Relaxed structures from a DFT study of a vacancy of Si in SiGe (F-43m)

They can include metastable forms and reference structures, such as a clean host or a free molecule. Learned potentials proposed many of the starting structures, and made any amorphous part.

A periodic cell (Ge128Si127, net moment 2 μB), relaxed in r2SCAN:
255
Lattice="-11.0935 11.0935 11.0935 11.0935 -11.0935 11.0935 11.0935 11.0935 -11.0935" pbc="T T T"
Si 9.707 9.707 -9.707
Ge 8.322 8.32 -8.317
Si 9.706 6.935 -6.929
Si 6.932 9.707 -6.932
Ge 8.319 5.547 -5.543
Ge 5.546 8.321 -5.545
Ge 11.093 8.321 -5.543
Ge 8.319 11.094 -5.545
Ge 5.55 13.868 -5.549
Si 4.158 4.162 -4.157
Si 6.932 6.935 -4.157
Si 12.479 6.932 -4.161
Si 4.158 9.708 -4.156
Si 9.705 9.708 -4.157
Si 6.931 12.482 -4.158
Si 4.165 15.256 -4.164
Ge 2.772 2.774 -2.772
Ge 8.32 2.775 -2.773
Ge 11.091 5.547 -2.773
Ge 16.638 5.544 -2.775
Ge 5.544 5.55 -2.77
Ge 2.771 8.325 -2.768
Ge 8.317 8.322 -2.77
Ge 5.541 11.095 -2.768
Ge 2.789 13.863 -2.776
Si 4.16 1.388 -1.386
Si 9.707 1.387 -1.388
Si 15.254 1.386 -1.388
Si 1.386 4.162 -1.386
Si 6.932 4.162 -1.386
Si 12.48 4.16 -1.388
Si 4.155 6.94 -1.383
Si 9.705 6.935 -1.386
Si 15.252 6.932 -1.387
Si 1.396 9.725 -1.367
Si 6.927 9.711 -1.383
Si 4.142 12.471 -1.368
Si 6.931 15.252 -1.385
Si 1.418 15.206 -1.34
Ge 2.773 0 0.001
Ge 8.321 0.001 0
Ge 19.413 0 -0.001
Ge -0.001 2.775 -0.001
Ge 5.546 2.775 0.001
Ge 11.091 2.775 -0.001
Ge 16.64 2.773 -0.001
Ge 13.865 5.546 0
Ge 2.77 5.55 0.003
Ge 8.309 5.557 0.001
Ge 11.092 8.321 0.001
Ge 5.516 8.351 0.003
Ge 8.316 11.096 0.003
Ge 2.66 11.207 0.043
Ge 5.537 13.869 -0.001
Ge 2.789 16.641 0.006
Ge 0.005 19.412 0.006
Ge 0.1 13.766 0.091
Si 4.159 -1.388 1.387
Si 9.707 -1.387 1.386
Si 1.388 1.387 1.389
Si 6.933 1.387 1.387
Si 12.481 1.385 1.387
Si 18.027 1.387 1.387
Si -1.386 4.162 1.387
Si 4.16 4.162 1.388
Si 9.701 4.165 1.387
Si 15.254 4.16 1.386
Si 1.384 6.942 1.385
Si 12.479 6.934 1.387
Si 6.916 6.95 1.388
Si -1.367 9.725 1.399
Si 9.704 9.707 1.388
Si 4.101 9.766 1.372
Si 6.925 12.483 1.385
Si -1.334 15.2 1.417
Si 4.141 15.233 1.399
Si 1.389 18.02 1.389
Ge 0.046 11.199 2.669
Ge 2.667 13.82 2.669
Ge 2.773 -2.775 2.774
Ge 8.319 -2.775 2.773
Ge 13.867 -2.774 2.774
Ge 0 0 2.774
Ge 5.547 0 2.773
Ge 11.093 0 2.774
Ge 16.641 0 2.774
Ge -2.772 2.774 2.772
Ge 2.777 2.775 2.778
Ge 8.319 2.775 2.774
Ge 13.867 2.773 2.774
Ge 11.092 5.548 2.774
Ge 0.003 5.55 2.772
Ge 5.543 5.553 2.776
Ge -2.768 8.325 2.772
Ge 2.764 8.342 2.767
Ge 8.313 8.324 2.776
Ge 5.525 11.103 2.767
Ge 11.091 11.089 2.778
Ge -2.773 13.861 2.789
Ge 8.316 13.864 2.772
Ge 0.006 16.64 2.789
Ge 5.542 16.635 2.772
Si 1.37 9.759 4.11
Si -1.367 12.468 4.144
Si 4.107 12.497 4.11
Si 1.399 15.233 4.144
Si 15.253 -4.159 4.162
Si 1.386 -1.387 4.161
Si 6.932 -1.388 4.159
Si 12.48 -1.387 4.161
Si -1.387 1.388 4.161
Si 4.167 1.385 4.167
Si 9.706 1.387 4.16
Si 15.253 1.387 4.161
Si -4.158 4.162 4.158
Si 1.387 4.162 4.161
Si 6.935 4.161 4.163
Si 12.479 4.16 4.16
Si -1.384 6.939 4.157
Si 4.153 6.945 4.154
Si 9.705 6.932 4.163
Si -4.156 9.708 4.16
Si 6.922 9.713 4.154
Si 12.481 9.7 4.167
Si 9.704 12.479 4.161
Si -4.162 15.255 4.165
Si 6.928 15.25 4.157
Si 4.158 18.022 4.16
Ge 13.866 -5.546 5.548
Ge 5.545 -2.775 5.546
Ge 11.093 -2.777 5.545
Ge 2.773 0 5.548
Ge 8.321 -0.003 5.546
Ge 13.867 0 5.548
Ge 0.001 2.775 5.547
Ge 11.098 2.768 5.548
Ge -2.771 5.55 5.545
Ge 13.869 5.546 5.546
Ge 2.775 5.553 5.544
Ge -5.545 8.321 5.546
Ge 0.001 8.346 5.522
Ge 5.544 8.323 5.545
Ge -2.769 11.095 5.543
Ge 2.765 11.101 5.527
Ge 8.314 11.092 5.544
Ge -0.002 13.869 5.538
Ge 5.521 13.865 5.522
Ge 2.772 16.635 5.543
Ge 5.558 2.775 5.559
Ge 8.323 5.543 5.554
Ge 11.092 8.308 5.559
Ge -5.548 13.867 5.55
Si 9.705 -6.934 6.933
Si 6.932 -4.163 6.932
Si 12.478 -4.158 6.936
Si 4.159 -1.388 6.933
Si 9.704 -1.392 6.93
Si 1.386 1.387 6.934
Si 12.482 1.384 6.94
Si 9.717 4.149 6.944
Si -1.386 4.162 6.933
Si 4.163 4.161 6.935
Si -4.158 6.935 6.932
Si 1.387 6.947 6.921
Si 6.935 6.932 6.936
Si -6.932 9.708 6.933
Si -1.384 9.71 6.93
Si 4.154 9.713 6.924
Si 9.705 9.704 6.935
Si -4.159 12.482 6.933
Si 1.384 12.482 6.926
Si 6.919 12.479 6.921
Si -1.385 15.252 6.932
Si 4.156 15.251 6.93
Si 6.951 1.379 6.951
Si 12.487 6.916 6.951
Ge 11.091 -5.546 8.321
Ge 2.773 -2.774 8.321
Ge 8.319 -2.776 8.32
Ge -0.001 0.001 8.322
Ge 5.546 -0.003 8.322
Ge 11.097 -0.016 8.317
Ge -2.774 2.775 8.321
Ge 2.773 2.775 8.32
Ge -5.544 5.548 8.32
Ge 5.554 5.543 8.324
Ge 0 5.555 8.313
Ge -8.318 8.321 8.322
Ge -2.771 8.322 8.318
Ge 2.775 8.323 8.315
Ge 8.324 8.313 8.324
Ge -5.546 11.094 8.321
Ge 0.003 11.096 8.318
Ge 5.544 11.091 8.315
Ge 2.771 13.864 8.318
Ge 8.312 13.867 8.312
Ge 8.35 2.768 8.35
Ge 11.099 5.516 8.35
Si 6.932 -6.934 9.706
Si 9.708 -4.158 9.709
Si 1.385 -1.387 9.707
Si 6.931 -1.391 9.706
Si -1.389 1.387 9.708
Si 4.16 1.387 9.707
Si 6.945 4.149 9.718
Si 1.386 4.164 9.703
Si -6.929 6.936 9.706
Si -1.387 6.934 9.706
Si 4.163 6.931 9.706
Si 9.718 6.922 9.718
Si -9.708 9.707 9.707
Si -4.158 9.708 9.706
Si 1.387 9.706 9.706
Si 6.935 9.703 9.706
Si 9.703 12.48 9.703
Si 9.754 1.356 9.754
Ge 8.32 -5.546 11.092
Ge 5.545 -2.776 11.094
Ge 11.091 -2.764 11.092
Ge 2.773 0 11.094
Ge 8.319 -0.016 11.099
Ge -0.002 2.774 11.093
Ge 5.548 2.768 11.099
Ge -2.774 5.546 11.092
Ge 2.773 5.547 11.093
Ge 8.354 5.513 11.1
Ge -5.544 8.321 11.094
Ge 0.001 8.32 11.093
Ge 5.56 8.307 11.093
Ge 2.778 11.089 11.092
Si 6.935 -4.158 12.479
Si 4.161 -1.386 12.481
Si 1.386 1.385 12.482
Si 6.94 1.384 12.483
Si -1.389 4.159 12.481
Si 4.16 4.16 12.48
Si -4.162 6.931 12.479
Si 1.386 6.933 12.48
Si 6.953 6.914 12.488
Si 4.167 9.699 12.482
Ge 5.548 -5.546 13.867
Ge 2.773 -2.773 13.867
Ge 5.548 0 13.868
Ge 2.773 2.773 13.868
Ge -0.001 5.545 13.866
Ge 5.547 5.544 13.87
Si 4.161 -4.159 15.253
Si 4.161 1.387 15.254
Si 1.385 4.16 15.254
Si -1.389 6.931 15.252
Ge 2.773 0 16.641
Ge -0.002 2.773 16.64
Ge -2.776 5.544 16.639
Si 1.386 1.387 18.027
Ge -0.002 0 19.413

A periodic cell (Ge128Si127, net moment 2 μB), relaxed in HSE06:
255
Lattice="-11.1025 11.1025 11.1025 11.1025 -11.1025 11.1025 11.1025 11.1025 -11.1025" pbc="T T T"
Si 9.714 9.715 -9.715
Ge 8.328 8.327 -8.324
Si 9.712 6.942 -6.934
Si 6.937 9.716 -6.938
Ge 8.326 11.103 -5.55
Ge 5.554 13.879 -5.554
Ge 8.325 5.552 -5.548
Ge 5.55 8.328 -5.55
Ge 11.102 8.329 -5.548
Si 4.161 4.165 -4.161
Si 9.715 4.163 -4.164
Si 6.937 6.941 -4.161
Si 12.488 6.937 -4.164
Si 4.161 9.716 -4.16
Si 9.712 9.717 -4.161
Si 6.937 12.492 -4.162
Si 4.169 15.269 -4.169
Ge 2.773 2.776 -2.774
Ge 8.326 2.778 -2.775
Ge 16.651 5.549 -2.778
Ge 5.548 5.555 -2.772
Ge 11.1 5.552 -2.775
Ge 2.774 8.332 -2.771
Ge 8.323 8.329 -2.772
Ge 5.546 11.103 -2.771
Ge 2.795 13.872 -2.782
Si 4.163 1.389 -1.387
Si 9.715 1.388 -1.389
Si 1.387 4.165 -1.387
Si 6.937 4.166 -1.387
Si 12.489 4.163 -1.389
Si 18.04 4.163 -1.389
Si 4.159 6.945 -1.384
Si 9.712 6.941 -1.387
Si 15.263 6.937 -1.389
Si 1.395 9.73 -1.371
Si 6.933 9.719 -1.384
Si 4.148 12.482 -1.371
Si 6.937 15.265 -1.387
Si 1.43 15.219 -1.342
Ge 2.775 0 0
Ge 8.327 0.002 0
Ge 19.428 0 -0.002
Ge 5.55 2.778 0.001
Ge 11.1 2.778 -0.001
Ge 16.653 2.775 -0.001
Ge 2.772 5.555 0.003
Ge 8.315 5.563 0.001
Ge 13.876 5.55 0
Ge 11.1 8.328 0.001
Ge 5.518 8.359 0.002
Ge 8.323 11.105 0.003
Ge 2.66 11.218 0.039
Ge 5.543 13.881 -0.002
Ge 2.794 16.658 0.008
Ge 0.005 19.429 0.005
Ge 0.091 13.787 0.083
Si 4.162 -1.388 1.388
Si 9.714 -1.388 1.387
Si 1.389 1.389 1.39
Si 6.938 1.389 1.388
Si 12.491 1.387 1.387
Si 18.041 1.388 1.387
Si -1.387 4.165 1.388
Si 4.163 4.166 1.389
Si 9.708 4.169 1.388
Si 15.265 4.163 1.387
Si 1.385 6.948 1.386
Si 12.489 6.939 1.388
Si 6.92 6.957 1.388
Si -1.371 9.729 1.398
Si 9.711 9.715 1.389
Si 4.102 9.775 1.373
Si 6.93 12.493 1.386
Si -1.337 15.215 1.429
Si 4.148 15.249 1.398
Si 1.39 18.036 1.39
Ge 0.04 11.209 2.67
Ge 2.668 13.838 2.67
Ge 2.775 -2.777 2.776
Ge 8.326 -2.777 2.775
Ge 13.878 -2.776 2.775
Ge 0 0 2.776
Ge 5.551 0.001 2.776
Ge 11.102 0 2.775
Ge 16.654 0 2.775
Ge -2.775 2.776 2.774
Ge 2.78 2.778 2.781
Ge 8.325 2.778 2.776
Ge 13.878 2.776 2.775
Ge 0.002 5.555 2.774
Ge 5.547 5.558 2.778
Ge 11.1 5.552 2.776
Ge -2.771 8.331 2.775
Ge 2.766 8.349 2.768
Ge 8.319 8.33 2.778
Ge 5.529 11.111 2.768
Ge 11.1 11.098 2.781
Ge -2.78 13.87 2.795
Ge 8.323 13.875 2.774
Ge 5.547 16.649 2.775
Ge 0.008 16.657 2.795
Si 1.372 9.77 4.11
Si 4.108 12.506 4.11
Si 15.265 -4.162 4.165
Si 1.387 -1.388 4.164
Si 6.937 -1.389 4.162
Si 12.49 -1.388 4.163
Si -1.388 1.389 4.164
Si 4.17 1.388 4.171
Si 9.714 1.389 4.163
Si 15.265 1.388 4.163
Si -4.161 4.165 4.161
Si 1.389 4.166 4.164
Si 6.94 4.166 4.167
Si 12.489 4.164 4.163
Si -1.385 6.944 4.16
Si 9.712 6.938 4.167
Si 4.156 6.952 4.157
Si -4.16 9.716 4.163
Si 6.926 9.721 4.157
Si 12.49 9.707 4.171
Si -1.371 12.481 4.15
Si 9.711 12.489 4.164
Si 1.397 15.249 4.15
Si -4.167 15.268 4.169
Si 6.933 15.263 4.16
Si 4.162 18.038 4.163
Ge 11.102 -2.779 5.548
Ge 8.327 -0.002 5.55
Ge -2.773 5.554 5.549
Ge 2.777 5.558 5.548
Ge 13.88 5.55 5.55
Ge 5.548 8.329 5.549
Ge 0.001 8.355 5.524
Ge -2.772 11.103 5.548
Ge 2.767 11.111 5.531
Ge 8.32 11.1 5.548
Ge -0.003 13.881 5.544
Ge 5.522 13.876 5.524
Ge 2.775 16.649 5.548
Ge 13.877 -5.551 5.552
Ge 5.549 -2.777 5.55
Ge 2.775 0.001 5.552
Ge 13.878 0 5.552
Ge 0 2.777 5.551
Ge 5.564 2.777 5.565
Ge 11.107 2.771 5.551
Ge 8.33 5.547 5.56
Ge -5.55 8.328 5.55
Ge 11.101 8.314 5.565
Ge -5.554 13.879 5.555
Si 9.712 -6.94 6.938
Si 6.936 -4.166 6.937
Si 12.488 -4.162 6.941
Si 4.162 -1.389 6.938
Si 9.711 -1.394 6.934
Si 1.387 1.389 6.939
Si 12.492 1.386 6.943
Si -1.388 4.165 6.938
Si 4.167 4.165 6.941
Si -4.161 6.941 6.937
Si 6.94 6.938 6.941
Si 1.388 6.955 6.924
Si -6.939 9.716 6.938
Si -1.385 9.718 6.935
Si 4.157 9.721 6.928
Si 9.712 9.711 6.941
Si -4.162 12.492 6.938
Si 1.385 12.492 6.932
Si 6.923 12.49 6.924
Si 4.159 15.263 6.935
Si 6.958 1.381 6.958
Si 9.725 4.152 6.95
Si 12.497 6.92 6.958
Ge 11.1 -5.551 8.327
Ge 2.774 -2.776 8.327
Ge 8.325 -2.779 8.326
Ge -0.001 0.002 8.328
Ge 5.55 -0.002 8.329
Ge 11.109 -0.02 8.32
Ge -2.777 2.778 8.327
Ge 2.775 2.778 8.326
Ge 5.56 5.547 8.331
Ge -5.548 5.553 8.326
Ge 0 5.561 8.318
Ge -8.325 8.328 8.329
Ge -2.774 8.329 8.324
Ge 2.778 8.33 8.321
Ge 8.331 8.318 8.331
Ge -5.551 11.103 8.327
Ge 0.002 11.105 8.324
Ge 5.548 11.1 8.321
Ge 11.1 11.102 8.326
Ge 2.773 13.875 8.324
Ge 8.317 13.878 8.318
Ge 8.36 2.769 8.36
Ge 11.108 5.518 8.36
Si 9.715 -4.162 9.716
Si 1.386 -1.388 9.715
Si 6.934 -1.393 9.712
Si -1.39 1.388 9.716
Si 4.163 1.389 9.715
Si 1.387 4.168 9.71
Si 6.951 4.152 9.726
Si -6.934 6.943 9.712
Si -1.388 6.94 9.713
Si 4.167 6.937 9.713
Si 9.726 6.927 9.726
Si -9.716 9.715 9.715
Si -4.162 9.717 9.713
Si 1.389 9.714 9.713
Si 6.941 9.711 9.713
Si 4.163 12.489 9.713
Si 9.709 12.491 9.71
Si 9.761 1.345 9.76
Ge 11.1 -8.326 11.101
Ge 8.326 -5.551 11.101
Ge 5.549 -2.779 11.102
Ge 11.099 -2.768 11.1
Ge 2.775 0 11.103
Ge 8.322 -0.019 11.11
Ge -0.002 2.777 11.101
Ge 5.551 2.77 11.108
Ge 8.363 5.515 11.109
Ge -2.777 5.551 11.101
Ge 2.775 5.552 11.101
Ge -5.549 8.329 11.102
Ge 0 8.327 11.101
Ge 5.565 8.312 11.102
Ge 2.78 11.098 11.101
Si 6.94 -4.162 12.489
Si 4.163 -1.387 12.49
Si 1.386 1.387 12.492
Si 6.944 1.385 12.493
Si -1.39 4.162 12.49
Si 4.163 4.163 12.49
Si -4.166 6.937 12.489
Si 1.387 6.939 12.49
Si 6.959 6.918 12.497
Si 4.171 9.706 12.491
Ge 5.552 -5.551 13.877
Ge 2.774 -2.776 13.878
Ge 5.552 0 13.879
Ge 2.775 2.776 13.879
Ge -0.001 5.55 13.876
Ge 5.55 5.549 13.881
Si 4.164 -4.162 15.265
Si 4.163 1.388 15.266
Si 1.386 4.163 15.266
Si -1.39 6.936 15.264
Ge 2.774 0 16.654
Ge -0.002 2.775 16.653
Ge -2.779 5.548 16.652
Si 1.386 1.388 18.042

A periodic cell (Ge128Si127), relaxed in HSE06:
255
Lattice="-11.1025 11.1025 11.1025 11.1025 -11.1025 11.1025 11.1025 11.1025 -11.1025" pbc="T T T"
Ge 11.099 11.097 -8.333
Si 12.487 9.702 -6.953
Si 6.941 9.709 -6.935
Ge 11.104 8.305 -5.569
Ge 8.332 11.099 -5.553
Ge 5.545 8.336 -5.536
Ge 5.549 13.878 -5.536
Si 6.938 6.942 -4.16
Si 12.493 6.875 -4.227
Si 9.724 9.703 -4.174
Si 6.951 12.495 -4.158
Si 4.147 4.177 -4.143
Si 4.164 9.733 -4.137
Si 4.156 15.255 -4.134
Ge 2.767 2.781 -2.76
Ge 11.104 5.533 -2.797
Ge 16.647 5.542 -2.791
Ge 5.545 5.566 -2.766
Ge 8.339 8.322 -2.78
Ge 13.87 8.285 -2.818
Ge 5.57 11.104 -2.758
Ge 2.773 19.408 -2.758
Ge 2.771 8.427 -2.676
Ge 2.776 13.859 -2.724
Si 4.161 1.388 -1.383
Si 12.487 4.149 -1.401
Si 1.385 4.176 -1.374
Si 6.941 4.167 -1.393
Si 9.724 6.928 -1.399
Si 15.25 6.918 -1.402
Si 4.164 6.965 -1.369
Si 6.964 9.716 -1.386
Si 12.491 9.689 -1.413
Si 4.204 12.505 -1.35
Si 4.156 18.011 -1.377
Si 1.39 20.804 -1.374
Si 1.413 9.884 -1.219
Si 1.361 15.096 -1.219
Ge 2.778 -0.006 0.006
Ge 13.881 0.006 -0.006
Ge -0.004 2.781 0.006
Ge 5.554 2.779 -0.002
Ge 11.099 2.769 -0.006
Ge 16.656 2.777 -0.004
Ge 8.332 5.55 -0.003
Ge 13.87 5.535 -0.006
Ge 2.774 5.569 0.009
Ge 5.57 8.344 0.002
Ge 11.11 8.314 -0.007
Ge -0.002 8.378 0.018
Ge 8.353 11.102 0
Ge 5.623 13.901 -0.023
Ge 2.776 16.602 0.018
Ge 0 19.41 0.009
Ge 2.824 11.361 0.259
Ge -0.049 13.619 0.259
Si 9.716 -1.383 1.387
Si 15.264 -1.383 1.389
Si 1.387 1.387 1.388
Si 6.938 1.387 1.388
Si 12.49 1.387 1.388
Si 18.041 1.387 1.388
Si 4.167 4.173 1.386
Si 9.716 4.158 1.389
Si 15.264 4.158 1.387
Si 6.951 6.944 1.393
Si 12.49 6.925 1.388
Si 1.387 6.97 1.388
Si 9.732 9.706 1.388
Si 4.204 9.752 1.403
Si 6.97 12.49 1.388
Si 4.204 15.228 1.373
Si 1.387 18.01 1.388
Ge -0.049 11.361 2.517
Ge 2.823 13.619 2.517
Ge 8.332 -2.775 2.779
Ge 13.87 -2.76 2.782
Ge 5.554 -0.004 2.777
Ge 11.099 0.006 2.781
Ge 16.656 -0.002 2.779
Ge 2.778 2.781 2.77
Ge 8.323 2.777 2.78
Ge 13.881 2.769 2.781
Ge 11.11 5.535 2.782
Ge 16.648 5.55 2.779
Ge 0 5.57 2.766
Ge 5.549 5.566 2.776
Ge 8.357 8.31 2.783
Ge 13.87 8.314 2.783
Ge 2.776 8.378 2.757
Ge 5.623 11.079 2.799
Ge 11.112 11.09 2.787
Ge -0.002 16.602 2.757
Ge -2.775 19.414 2.776
Ge 2.774 19.41 2.766
Si 1.361 9.883 3.994
Si 1.413 15.096 3.994
Si 1.39 4.176 4.15
Si -1.39 6.965 4.145
Si -1.429 12.505 4.126
Si 4.203 12.475 4.126
Si 4.164 18.015 4.145
Si 9.724 -4.153 4.174
Si 15.25 -4.143 4.178
Si 6.941 -1.393 4.169
Si 12.487 -1.374 4.176
Si -1.387 1.389 4.158
Si 4.161 1.386 4.158
Si 9.71 1.39 4.173
Si 15.269 1.385 4.173
Si 12.492 4.149 4.176
Si -4.167 4.167 4.169
Si 6.936 4.168 4.168
Si 9.73 6.918 4.177
Si 15.256 6.928 4.174
Si 4.156 6.969 4.152
Si 6.99 9.696 4.182
Si 12.489 9.689 4.189
Si -1.382 18.011 4.153
Ge 5.545 -2.791 5.542
Ge 2.767 -0.007 5.535
Ge 0.007 2.781 5.535
Ge 5.545 2.778 5.55
Ge -2.77 5.566 5.542
Ge 2.773 5.572 5.534
Ge 5.561 8.33 5.548
Ge 0.003 8.427 5.451
Ge -2.796 11.104 5.534
Ge 2.776 11.12 5.5
Ge -0.002 13.859 5.5
Ge 5.57 13.876 5.534
Ge 2.771 16.553 5.451
Ge -2.787 16.65 5.548
Ge 8.339 -5.547 5.555
Ge 13.87 -5.51 5.593
Ge 11.104 -2.759 5.572
Ge 8.328 -0.001 5.567
Ge 13.877 0.009 5.57
Ge 11.103 2.766 5.57
Ge 8.332 5.542 5.566
Ge 13.876 5.533 5.572
Ge 11.109 8.285 5.593
Ge 8.357 11.095 5.567
Si 9.724 -6.929 6.95
Si 6.938 -4.167 6.935
Si 4.147 -1.402 6.918
Si 1.387 1.387 6.925
Si 6.926 1.383 6.945
Si -1.373 4.177 6.918
Si 4.153 4.174 6.928
Si -4.164 6.942 6.935
Si 6.939 6.935 6.943
Si 1.384 7.002 6.875
Si -6.949 9.703 6.95
Si -1.39 9.733 6.912
Si 4.156 9.725 6.909
Si -4.176 12.495 6.934
Si 1.387 12.49 6.908
Si 6.951 12.485 6.933
Si 4.164 15.247 6.912
Si -1.381 15.255 6.909
Si 12.493 -4.1 7.003
Si 9.721 -1.377 6.969
Si 12.49 1.387 6.971
Si 9.713 4.144 6.966
Si 12.487 6.875 7.003
Si 9.73 9.7 6.96
Ge 8.332 -8.324 8.328
Ge 11.104 -5.531 8.344
Ge 8.316 -2.773 8.33
Ge 0.007 -0.007 8.314
Ge 5.52 -0.008 8.311
Ge -2.746 2.782 8.311
Ge 2.767 2.782 8.314
Ge 8.307 2.774 8.344
Ge -5.542 5.548 8.33
Ge 0.007 5.593 8.285
Ge 5.538 5.555 8.323
Ge -2.77 8.336 8.312
Ge 2.773 8.344 8.306
Ge 8.332 8.311 8.336
Ge -5.557 11.099 8.328
Ge 0 11.111 8.308
Ge 5.549 11.102 8.311
Ge -2.775 13.878 8.311
Ge 2.774 13.869 8.308
Ge 11.101 0.018 8.378
Ge 11.106 5.451 8.427
Si 9.716 -9.716 9.72
Si 6.941 -6.934 9.71
Si 9.721 -4.134 9.726
Si 6.887 -1.406 9.696
Si -1.37 1.388 9.706
Si 4.145 1.387 9.706
Si -4.113 4.181 9.696
Si 1.386 4.188 9.689
Si 6.913 4.162 9.716
Si 4.153 6.95 9.704
Si 9.713 6.912 9.733
Si -1.373 6.959 9.701
Si -4.167 9.709 9.71
Si 1.39 9.728 9.702
Si 6.936 9.71 9.709
Si -1.392 12.488 9.705
Si 4.167 12.492 9.705
Si 9.673 1.372 9.752
Ge 8.328 -5.536 11.102
Ge 5.52 -2.792 11.095
Ge 2.765 -0.012 11.091
Ge 8.254 -0.024 11.079
Ge 0.009 2.787 11.091
Ge 5.524 2.775 11.103
Ge 8.307 5.533 11.104
Ge -2.746 5.567 11.095
Ge 2.767 5.564 11.095
Ge -5.553 8.311 11.102
Ge 0.007 8.343 11.096
Ge 5.545 8.328 11.099
Ge -2.779 11.101 11.099
Ge 8.323 11.098 11.101
Si 9.71 -6.93 12.492
Si 6.926 -4.158 12.485
Si 4.145 -1.397 12.49
Si 9.673 -1.351 12.475
Si 1.387 1.387 12.49
Si 6.907 1.387 12.49
Si 9.673 4.126 12.505
Si -1.37 4.172 12.49
Si 4.145 4.172 12.491
Si -4.152 6.933 12.485
Si 6.926 6.933 12.495
Si 1.387 6.952 12.49
Si -6.936 9.705 12.492
Si 9.71 9.705 12.488
Ge 8.323 -8.323 13.88
Ge 8.307 -2.759 13.876
Ge 5.524 0 13.878
Ge -2.75 2.775 13.878
Ge 2.765 2.787 13.89
Ge 8.253 2.798 13.901
Ge -5.532 5.533 13.876
Ge 0.007 5.564 13.885
Ge 5.52 5.567 13.885
Si 6.913 -1.387 15.264
Si -1.37 1.387 15.275
Si 4.145 1.388 15.275
Si -4.138 4.162 15.264
Si 1.388 4.188 15.291
Si 6.887 4.181 15.284
Ge 5.538 -2.78 16.658
Ge 2.767 -0.007 16.667
Ge 0.007 2.782 16.667
Ge 5.52 2.782 16.67
Si 1.387 1.387 18.055
Ge 0.007 -0.007 19.445
